Relaxed crystal structures

LuGaO3 (P63/mmc), relaxed in r2SCAN:
{"group": "P6_3/mmc", "cell": {"a": 3.432, "c": 11.674}, "sites": [["Lu", "2a", 0, 0, 0], ["Ga", "2c", "1/3", "2/3", 0.25], ["O", "2b", 0, 0, 0.25], ["O", "4f", "1/3", "2/3", 0.087]]}

LuMgGaO4 (R3m), relaxed in r2SCAN:
{"group": "R3m", "cell": {"a": 3.404, "c": 24.918}, "sites": [["Lu", "3a", 0, 0, 0], ["Mg", "3a", 0, 0, 0.2127], ["Ga", "3a", 0, 0, 0.7862], ["O", "3a", 0, 0, 0.2923], ["O", "3a", 0, 0, 0.7104], ["O", "3a", 0, 0, 0.1223], ["O", "3a", 0, 0, 0.8638]]}

LuCuO2 (Pnma), relaxed in r2SCAN:
{"group": "Pbnm", "cell": {"a": 5.636, "b": 10.892, "c": 3.409}, "sites": [["Lu", "4c", 0.97, 0.1405, 0.25], ["Cu", "4c", 0.5261, 0.9086, 0.25], ["O", "4c", 0.2691, 0.8012, 0.25], ["O", "4c", 0.8406, 0.9466, 0.25]]}

LuCuO2 (P63/mmc), relaxed in r2SCAN:
{"group": "P6_3/mmc", "cell": {"a": 3.427, "c": 22.76}, "sites": [["Lu", "4f", "1/3", "2/3", 0.125], ["Cu", "2a", 0, 0, 0], ["Cu", "2d", "1/3", "2/3", 0.75], ["O", "4e", 0, 0, 0.0797], ["O", "4f", "1/3", "2/3", 0.6703]]}
